Relaxed structures: F-43m InSb(110) on Fddd InOF(011)

3 cells of InSb(110) on 2 of InOF(011), with [001] along [01-1]; the film is strained by +1.8% and +1.3% in the plane and −1.0% along its normal. The learned potential PET-MAD placed the film on the substrate, for up to three pairs of terminations. DFT then relaxed up to 6 Å on each side of the interface, with the rest of the substrate held and the rest of the film rigid, and the same atoms of each slab alone.

The interface (48 F, 78 In, 48 O and 30 Sb atoms), relaxed in r2SCAN+rVV10:
204
Lattice="6.6107 0 0 0 14.0899 0 0 0 56" pbc="T T F"
F 4.369 3.369 7.296
F 4.369 10.414 7.296
O 0.454 5.308 7.993
O 3.788 6.985 7.952
O 0.454 12.353 7.993
O 3.788 14.03 7.952
F 6.495 1.102 8.227
F 6.495 8.147 8.227
In 4.928 5.231 8.379
In 4.928 12.276 8.379
In 1.721 6.915 8.466
In 1.721 13.96 8.466
In 4.474 1.783 8.821
In 4.474 8.828 8.821
In 1.112 3.582 9.041
In 1.112 10.627 9.041
F 2.927 4.697 9.066
F 2.927 11.741 9.066
O 2.282 1.841 9.231
O 2.282 8.886 9.231
O 5.631 3.491 9.498
O 5.631 10.536 9.498
F 5.237 6.237 10.248
F 5.237 13.282 10.248
F 1.619 6.456 10.503
F 1.619 13.501 10.503
O 4.402 1.729 11.1
O 4.402 8.774 11.1
O 1.199 3.531 11.203
O 1.199 10.576 11.203
In 2.31 1.734 11.567
In 5.63 3.465 11.63
In 2.31 8.779 11.567
In 5.63 10.51 11.63
F 0.316 1.062 11.937
F 3.765 4.471 11.921
F 0.316 8.107 11.937
F 3.765 11.516 11.921
In 5.092 7.03 12.216
In 5.092 14.075 12.216
In 1.816 5.255 12.281
In 1.816 12.3 12.281
O 2.958 0 12.663
O 6.263 5.284 12.663
O 2.958 7.045 12.663
O 6.263 12.329 12.663
F 2.385 2.642 13.549
F 5.69 2.642 13.549
F 2.385 9.687 13.549
F 5.69 9.687 13.549
O 5.117 0 14.436
O 1.812 5.284 14.436
O 5.117 7.045 14.436
O 1.812 12.329 14.436
In 2.972 0 14.847
In 6.277 5.284 14.847
In 2.972 7.045 14.847
In 6.277 12.329 14.847
F 1.054 0.881 15.17
F 4.359 4.403 15.17
F 1.054 7.926 15.17
F 4.359 11.448 15.17
In 5.746 1.761 15.494
In 2.441 3.522 15.494
In 5.746 8.806 15.494
In 2.441 10.567 15.494
O 3.601 1.761 15.905
O 0.296 3.522 15.905
O 3.601 8.806 15.905
O 0.296 10.567 15.905
F 3.028 6.164 16.791
F 6.333 6.164 16.791
F 3.028 13.209 16.791
F 6.333 13.209 16.791
O 5.76 1.761 17.678
O 2.455 3.522 17.678
O 5.76 8.806 17.678
O 2.455 10.567 17.678
In 3.615 1.761 18.089
In 0.31 3.522 18.089
In 3.615 8.806 18.089
In 0.31 10.567 18.089
F 1.697 0.881 18.412
F 5.002 4.403 18.412
F 1.697 7.926 18.412
F 5.002 11.448 18.412
In 6.389 0 18.736
In 3.084 5.284 18.736
In 6.389 7.045 18.736
In 3.084 12.329 18.736
O 4.244 0 19.147
O 0.939 5.284 19.147
O 4.244 7.045 19.147
O 0.939 12.329 19.147
F 0.366 2.642 20.033
F 3.671 2.642 20.033
F 0.366 9.687 20.033
F 3.671 9.687 20.033
O 6.407 0 20.866
O 3.133 5.309 20.945
O 6.443 7.046 20.923
O 3.056 12.288 20.899
In 0.973 5.242 21.313
In 4.293 7.073 21.311
In 0.931 12.324 21.348
In 4.277 14.038 21.307
F 2.383 0.907 21.607
F 5.649 4.488 21.722
F 2.439 8.073 21.704
F 5.58 11.537 21.671
In 3.78 3.478 21.915
In 0.451 1.692 22.012
In 0.463 8.81 22.002
In 3.685 10.555 22.01
O 4.945 8.853 22.338
O 4.927 1.695 22.382
O 1.625 3.476 22.36
O 1.536 10.6 22.497
F 1.253 6.26 23.153
F 4.012 13.152 23.192
F 0.803 13.529 23.153
F 4.46 6.503 23.44
O 3.917 3.58 24.02
O 0.406 8.661 24.25
O 3.72 10.378 24.245
O 0.406 1.908 24.282
In 1.76 3.482 24.515
In 4.834 8.592 24.49
In 4.877 1.759 24.582
In 1.56 10.486 24.734
F 6.496 4.747 24.765
F 6.207 11.375 24.813
F 2.808 1.404 25.12
In 4.279 12.328 25.117
In 4.472 5.245 25.227
In 1.052 6.791 25.191
In 0.966 14.059 25.225
F 2.89 7.974 25.282
O 2.196 12.4 25.359
O 2.421 5.197 25.523
O 5.414 14.05 25.453
O 5.49 7.042 25.91
F 4.9 3.205 26.423
F 4.463 11.536 27.048
Sb 0.986 9.841 27.73
Sb 0.764 0.45 28.042
Sb 0.912 5.21 28.042
In 5.947 7.532 28.098
In 5.965 2.884 28.322
In 6.002 12.072 28.419
In 2.41 9.817 30.205
In 2.497 0.447 30.275
Sb 4.039 2.83 30.347
In 2.511 5.22 30.327
Sb 4.11 7.55 30.255
Sb 4.033 12.153 30.396
Sb 0.802 0.461 32.577
In 5.788 2.809 32.577
Sb 0.802 5.158 32.577
In 5.788 7.505 32.577
Sb 0.802 9.854 32.577
In 5.788 12.202 32.577
In 2.483 0.461 34.862
Sb 4.107 2.809 34.862
In 2.483 5.157 34.862
Sb 4.107 7.506 34.862
In 2.483 9.854 34.862
Sb 4.107 12.203 34.862
Sb 0.802 0.461 37.147
In 5.788 2.809 37.147
Sb 0.802 5.158 37.147
In 5.788 7.505 37.147
Sb 0.802 9.854 37.147
In 5.788 12.202 37.147
In 2.483 0.461 39.432
Sb 4.107 2.809 39.433
In 2.483 5.157 39.432
Sb 4.107 7.506 39.433
In 2.483 9.854 39.432
Sb 4.107 12.203 39.433
Sb 0.802 0.461 41.718
In 5.788 2.809 41.718
Sb 0.802 5.158 41.718
In 5.788 7.505 41.718
Sb 0.802 9.854 41.718
In 5.788 12.202 41.718
In 2.483 0.461 44.003
Sb 4.107 2.809 44.003
In 2.483 5.157 44.003
Sb 4.107 7.506 44.003
In 2.483 9.854 44.003
Sb 4.107 12.203 44.003
Sb 0.754 0.465 46.263
In 5.743 2.813 46.341
Sb 0.754 5.162 46.263
In 5.743 7.51 46.341
Sb 0.754 9.858 46.263
In 5.743 12.207 46.341
In 2.954 0.466 47.997
In 2.954 5.163 47.997
In 2.954 9.859 47.997
Sb 4.295 2.815 48.802
Sb 4.295 7.511 48.802
Sb 4.295 12.208 48.802

The strained slab of F-43m InSb(110) alone (30 In and 30 Sb atoms), relaxed in r2SCAN+rVV10:
60
Lattice="6.6107 0 0 0 14.0899 0 0 0 34.56" pbc="T T F"
Sb 1.315 0.364 6.769
Sb 1.316 5.061 6.768
Sb 1.316 9.757 6.77
In 6.583 2.712 7.575
In 6.582 7.41 7.575
In 6.584 12.106 7.577
In 2.759 0.363 9.229
In 2.76 5.06 9.229
In 2.76 9.757 9.229
Sb 4.38 2.712 9.309
Sb 4.382 7.408 9.309
Sb 4.38 12.106 9.309
Sb 1.121 0.36 11.567
In 6.108 2.708 11.567
Sb 1.121 5.056 11.567
In 6.108 7.404 11.567
Sb 1.121 9.753 11.567
In 6.108 12.101 11.567
In 2.803 0.359 13.852
Sb 4.427 2.708 13.852
In 2.803 5.056 13.852
Sb 4.427 7.405 13.852
In 2.803 9.752 13.852
Sb 4.427 12.101 13.852
Sb 1.121 0.36 16.137
In 6.108 2.708 16.137
Sb 1.121 5.056 16.137
In 6.108 7.404 16.137
Sb 1.121 9.753 16.137
In 6.108 12.101 16.137
In 2.803 0.359 18.422
Sb 4.427 2.708 18.423
In 2.803 5.056 18.422
Sb 4.427 7.405 18.423
In 2.803 9.752 18.422
Sb 4.427 12.101 18.423
Sb 1.121 0.36 20.708
In 6.108 2.708 20.708
Sb 1.121 5.056 20.708
In 6.108 7.404 20.708
Sb 1.121 9.753 20.708
In 6.108 12.101 20.708
In 2.803 0.359 22.993
Sb 4.427 2.708 22.993
In 2.803 5.056 22.993
Sb 4.427 7.405 22.993
In 2.803 9.752 22.993
Sb 4.427 12.101 22.993
Sb 1.073 0.364 25.253
In 6.062 2.712 25.331
Sb 1.073 5.061 25.253
In 6.062 7.409 25.331
Sb 1.073 9.757 25.253
In 6.062 12.105 25.331
In 3.273 0.365 26.987
In 3.273 5.061 26.987
In 3.273 9.758 26.987
Sb 4.614 2.713 27.792
Sb 4.614 7.41 27.792
Sb 4.614 12.107 27.792
